Relaxed structures from a DFT study of SiCl(CH3)3 adsorbed on Mo(110)

They can include metastable forms and reference structures, such as a clean host or a free molecule. Learned potentials proposed many of the starting structures, and made any amorphous part.

A slab (C3ClH9Mo64Si), relaxed in rev-vdW-DF2 with the first 32 atoms held:
78
Lattice="10.9074 0 0 -3.6358 10.2836 0 0 0 27.5" pbc="T T F"
Mo 0 0 6
Mo 2.727 0 6
Mo 5.454 0 6
Mo 8.181 0 6
Mo -0.909 2.571 6
Mo 1.818 2.571 6
Mo 4.545 2.571 6
Mo 7.272 2.571 6
Mo -1.818 5.142 6
Mo 0.909 5.142 6
Mo 3.636 5.142 6
Mo 6.363 5.142 6
Mo -2.727 7.713 6
Mo 0 7.713 6
Mo 2.727 7.713 6
Mo 5.454 7.713 6
Mo 0.909 1.285 8.226
Mo 3.636 1.285 8.226
Mo 6.363 1.285 8.226
Mo 9.089 1.285 8.226
Mo 0 3.856 8.226
Mo 2.727 3.856 8.226
Mo 5.454 3.856 8.226
Mo 8.181 3.856 8.226
Mo -0.909 6.427 8.226
Mo 1.818 6.427 8.226
Mo 4.545 6.427 8.226
Mo 7.272 6.427 8.226
Mo -1.818 8.998 8.226
Mo 0.909 8.998 8.226
Mo 3.636 8.998 8.226
Mo 6.363 8.998 8.226
Mo 2.725 0.006 10.474
Mo 5.449 0.006 10.46
Mo 8.179 0.003 10.461
Mo 10.9 0.002 10.462
Mo -0.903 2.566 10.463
Mo 1.819 2.565 10.475
Mo 4.551 2.57 10.463
Mo 7.273 2.568 10.461
Mo -1.817 5.139 10.459
Mo 0.906 5.145 10.45
Mo 3.634 5.142 10.467
Mo 6.362 5.141 10.467
Mo -2.727 7.713 10.464
Mo 0.004 7.709 10.45
Mo 2.726 7.714 10.46
Mo 5.454 7.714 10.466
Mo 0.876 1.322 12.64
Mo 6.35 1.289 12.605
Mo 9.099 1.281 12.606
Mo -0.007 3.879 12.602
Mo 2.729 3.902 12.561
Mo 5.469 3.86 12.603
Mo 8.18 3.855 12.601
Mo -0.9 6.411 12.601
Mo 1.811 6.445 12.605
Mo 4.552 6.434 12.607
Mo 7.266 6.422 12.602
Mo -1.824 8.959 12.562
Mo 0.91 8.982 12.6
Mo 3.638 8.999 12.6
Mo 6.344 8.995 12.601
Mo 3.676 1.237 12.651
Cl 2.347 1.562 14.937
H -2.091 8.432 15.334
H 0.908 9.197 15.603
H 7.566 9.432 16.121
C -2.328 9.021 16.238
H 5.032 0.349 16.537
C 0.696 9.785 16.511
Si 2.563 0.068 16.554
H -2.332 8.319 17.09
H 0.893 9.142 17.384
C 2.155 1.119 18.04
H 1.135 1.524 17.97
H 2.856 1.96 18.14
H 2.218 0.509 18.956

A slab (C3ClH9Mo64Si), relaxed in rev-vdW-DF2 with the first 32 atoms held:
78
Lattice="10.9074 0 0 -3.6358 10.2836 0 0 0 27.5" pbc="T T F"
Mo 0 0 6
Mo 2.727 0 6
Mo 5.454 0 6
Mo 8.181 0 6
Mo -0.909 2.571 6
Mo 1.818 2.571 6
Mo 4.545 2.571 6
Mo 7.272 2.571 6
Mo -1.818 5.142 6
Mo 0.909 5.142 6
Mo 3.636 5.142 6
Mo 6.363 5.142 6
Mo -2.727 7.713 6
Mo 0 7.713 6
Mo 2.727 7.713 6
Mo 5.454 7.713 6
Mo 0.909 1.285 8.226
Mo 3.636 1.285 8.226
Mo 6.363 1.285 8.226
Mo 9.089 1.285 8.226
Mo 0 3.856 8.226
Mo 2.727 3.856 8.226
Mo 5.454 3.856 8.226
Mo 8.181 3.856 8.226
Mo -0.909 6.427 8.226
Mo 1.818 6.427 8.226
Mo 4.545 6.427 8.226
Mo 7.272 6.427 8.226
Mo -1.818 8.998 8.226
Mo 0.909 8.998 8.226
Mo 3.636 8.998 8.226
Mo 6.363 8.998 8.226
Mo 2.728 0.001 10.458
Mo 1.818 2.571 10.464
Mo 4.547 2.569 10.46
Mo 7.269 2.572 10.463
Mo 9.996 2.567 10.467
Mo -1.818 5.143 10.464
Mo 0.91 5.144 10.465
Mo 3.638 5.14 10.462
Mo 6.363 5.143 10.459
Mo -0.003 7.714 10.461
Mo 2.726 7.713 10.459
Mo 5.443 7.72 10.471
Mo 8.179 7.713 10.459
Mo -3.634 10.282 10.462
Mo 1.828 10.276 10.471
Mo 4.544 10.282 10.466
Mo 0.918 1.287 12.602
Mo 3.632 1.289 12.6
Mo 6.362 1.304 12.588
Mo 9.102 1.304 12.588
Mo 2.73 3.849 12.6
Mo 0.001 3.858 12.607
Mo 5.454 3.857 12.603
Mo 8.179 3.865 12.602
Mo -0.917 6.427 12.6
Mo 1.807 6.411 12.588
Mo 4.545 6.413 12.581
Mo 7.275 6.426 12.602
Mo -1.819 8.999 12.6
Mo 0.898 8.99 12.584
Mo 6.382 9.004 12.585
Mo 3.634 9.001 12.69
Cl 3.901 9.238 15.312
H 2.542 6.065 15.432
H 0.507 8.441 15.379
C 2.845 6.38 16.446
C 0.867 8.792 16.363
H 0.796 9.889 16.383
H 3.897 6.09 16.584
Si 2.599 8.206 16.701
H 0.18 8.384 17.123
H 2.229 5.817 17.166
C 3.247 8.794 18.351
H 3.164 9.886 18.444
H 4.301 8.513 18.487
H 2.663 8.335 19.165

A slab (C3ClH9Mo64Si), relaxed in rev-vdW-DF2 with the first 32 atoms held:
78
Lattice="10.9074 0 0 -3.6358 10.2836 0 0 0 27.5" pbc="T T F"
Mo 0 0 6
Mo 2.727 0 6
Mo 5.454 0 6
Mo 8.181 0 6
Mo -0.909 2.571 6
Mo 1.818 2.571 6
Mo 4.545 2.571 6
Mo 7.272 2.571 6
Mo -1.818 5.142 6
Mo 0.909 5.142 6
Mo 3.636 5.142 6
Mo 6.363 5.142 6
Mo -2.727 7.713 6
Mo 0 7.713 6
Mo 2.727 7.713 6
Mo 5.454 7.713 6
Mo 0.909 1.285 8.226
Mo 3.636 1.285 8.226
Mo 6.363 1.285 8.226
Mo 9.089 1.285 8.226
Mo 0 3.856 8.226
Mo 2.727 3.856 8.226
Mo 5.454 3.856 8.226
Mo 8.181 3.856 8.226
Mo -0.909 6.427 8.226
Mo 1.818 6.427 8.226
Mo 4.545 6.427 8.226
Mo 7.272 6.427 8.226
Mo -1.818 8.998 8.226
Mo 0.909 8.998 8.226
Mo 3.636 8.998 8.226
Mo 6.363 8.998 8.226
Mo 5.454 0.001 10.462
Mo -0.908 2.571 10.463
Mo 1.818 2.57 10.458
Mo 4.543 2.574 10.46
Mo 7.27 2.568 10.466
Mo -1.816 5.144 10.468
Mo 0.911 5.141 10.463
Mo 3.635 5.143 10.458
Mo 6.362 5.143 10.463
Mo 0.001 7.715 10.465
Mo 2.716 7.72 10.47
Mo 5.453 7.712 10.459
Mo 8.179 7.714 10.463
Mo -3.634 10.283 10.46
Mo -0.899 10.276 10.468
Mo 4.547 10.282 10.463
Mo 0.905 1.288 12.6
Mo 3.636 1.298 12.581
Mo 6.372 1.3 12.595
Mo 9.101 1.286 12.598
Mo 0.001 3.848 12.602
Mo 2.726 3.854 12.602
Mo 5.449 3.865 12.598
Mo 8.18 3.856 12.606
Mo -0.922 6.412 12.592
Mo 1.819 6.406 12.582
Mo 4.547 6.424 12.603
Mo 7.263 6.427 12.601
Mo -1.832 8.991 12.587
Mo 3.653 8.999 12.579
Mo 6.363 8.999 12.604
Mo 0.9 9.008 12.691
H 6.211 1.568 15.291
Cl 0.915 8.686 15.315
H 3.146 1.542 15.466
H 7.187 0.303 16.096
C 6.333 0.985 16.223
C 3.233 1.116 16.481
Si 4.767 0.081 16.663
H 2.323 0.53 16.679
H 6.581 1.707 17.019
H 3.267 1.96 17.189
C 1.243 9.516 18.322
H 2.118 8.853 18.371
H 0.343 8.916 18.523
H 1.338 10.268 19.121

A slab (C3ClH9Mo64Si), relaxed in rev-vdW-DF2 with the first 32 atoms held:
78
Lattice="10.9074 0 0 -3.6358 10.2836 0 0 0 27.5" pbc="T T F"
Mo 0 0 6
Mo 2.727 0 6
Mo 5.454 0 6
Mo 8.181 0 6
Mo -0.909 2.571 6
Mo 1.818 2.571 6
Mo 4.545 2.571 6
Mo 7.272 2.571 6
Mo -1.818 5.142 6
Mo 0.909 5.142 6
Mo 3.636 5.142 6
Mo 6.363 5.142 6
Mo -2.727 7.713 6
Mo 0 7.713 6
Mo 2.727 7.713 6
Mo 5.454 7.713 6
Mo 0.909 1.285 8.226
Mo 3.636 1.285 8.226
Mo 6.363 1.285 8.226
Mo 9.089 1.285 8.226
Mo 0 3.856 8.226
Mo 2.727 3.856 8.226
Mo 5.454 3.856 8.226
Mo 8.181 3.856 8.226
Mo -0.909 6.427 8.226
Mo 1.818 6.427 8.226
Mo 4.545 6.427 8.226
Mo 7.272 6.427 8.226
Mo -1.818 8.998 8.226
Mo 0.909 8.998 8.226
Mo 3.636 8.998 8.226
Mo 6.363 8.998 8.226
Mo 0.002 0.003 10.466
Mo 5.454 0.001 10.458
Mo 8.18 0 10.463
Mo 1.818 2.57 10.461
Mo 4.535 2.579 10.468
Mo 7.27 2.572 10.46
Mo 9.996 2.573 10.463
Mo -1.816 5.143 10.459
Mo 0.919 5.135 10.47
Mo 3.635 5.14 10.465
Mo 6.365 5.141 10.463
Mo -2.726 7.712 10.463
Mo 0.001 7.712 10.459
Mo 2.725 7.714 10.463
Mo 5.452 7.71 10.468
Mo -0.907 10.281 10.46
Mo 0.9 1.272 12.595
Mo 3.635 1.273 12.58
Mo 6.367 1.283 12.6
Mo 9.08 1.285 12.598
Mo -0.016 3.855 12.58
Mo 5.469 3.863 12.586
Mo 8.181 3.856 12.604
Mo -0.911 6.431 12.603
Mo 1.818 6.448 12.583
Mo 4.558 6.444 12.591
Mo 7.281 6.428 12.601
Mo -1.814 8.991 12.598
Mo 0.91 9 12.602
Mo 3.635 9.007 12.602
Mo 6.364 8.999 12.606
Mo 2.735 3.849 12.691
H 1.037 1.035 15.324
Cl 2.754 4.165 15.315
H 4.11 0.989 15.436
H 0.108 2.314 16.158
C 0.951 1.615 16.261
C 4.055 1.424 16.45
H 4.98 1.994 16.622
Si 2.544 2.487 16.665
H 0.709 0.895 17.062
H 4.022 0.585 17.164
C 2.492 3.337 18.327
H 1.627 4.011 18.401
H 3.404 3.924 18.503
H 2.409 2.585 19.128

A slab (C3ClH9Mo64Si), relaxed in rev-vdW-DF2 with the first 32 atoms held:
78
Lattice="10.9074 0 0 -3.6358 10.2836 0 0 0 27.5" pbc="T T F"
Mo 0 0 6
Mo 2.727 0 6
Mo 5.454 0 6
Mo 8.181 0 6
Mo -0.909 2.571 6
Mo 1.818 2.571 6
Mo 4.545 2.571 6
Mo 7.272 2.571 6
Mo -1.818 5.142 6
Mo 0.909 5.142 6
Mo 3.636 5.142 6
Mo 6.363 5.142 6
Mo -2.727 7.713 6
Mo 0 7.713 6
Mo 2.727 7.713 6
Mo 5.454 7.713 6
Mo 0.909 1.285 8.226
Mo 3.636 1.285 8.226
Mo 6.363 1.285 8.226
Mo 9.089 1.285 8.226
Mo 0 3.856 8.226
Mo 2.727 3.856 8.226
Mo 5.454 3.856 8.226
Mo 8.181 3.856 8.226
Mo -0.909 6.427 8.226
Mo 1.818 6.427 8.226
Mo 4.545 6.427 8.226
Mo 7.272 6.427 8.226
Mo -1.818 8.998 8.226
Mo 0.909 8.998 8.226
Mo 3.636 8.998 8.226
Mo 6.363 8.998 8.226
Mo 2.726 0.001 10.46
Mo 5.452 0.001 10.463
Mo 8.183 0.001 10.463
Mo 10.898 0.007 10.466
Mo -0.909 2.569 10.463
Mo 1.821 2.57 10.459
Mo 4.546 2.571 10.458
Mo 7.28 2.565 10.471
Mo 0.906 5.139 10.467
Mo 3.637 5.141 10.464
Mo 6.363 5.14 10.458
Mo 9.088 5.143 10.463
Mo -2.728 7.713 10.46
Mo 0 7.713 10.464
Mo 2.728 7.716 10.467
Mo 5.456 7.71 10.46
Mo 0.914 1.295 12.591
Mo 3.632 1.283 12.601
Mo 6.338 1.281 12.58
Mo 0.012 3.871 12.589
Mo 2.735 3.854 12.598
Mo 5.449 3.86 12.603
Mo 8.177 3.881 12.58
Mo -0.909 6.435 12.604
Mo 1.817 6.428 12.607
Mo 4.549 6.421 12.599
Mo 7.273 6.431 12.601
Mo -1.811 8.993 12.595
Mo 0.902 8.995 12.604
Mo 3.627 8.982 12.59
Mo 6.356 8.991 12.591
Mo 9.114 1.268 12.682
Cl 8.664 1.583 15.279
H 1.207 1.076 15.432
H 6.731 8.823 15.43
C 0.795 1.378 16.41
H 0.781 2.478 16.45
H 5.266 8.721 16.445
C 6.298 9.099 16.409
Si 10.014 0.651 16.694
H 1.49 1.011 17.183
H 6.887 8.578 17.182
C 9.272 1.161 18.329
H 8.243 0.789 18.432
H 9.256 2.256 18.434
H 9.871 0.748 19.156
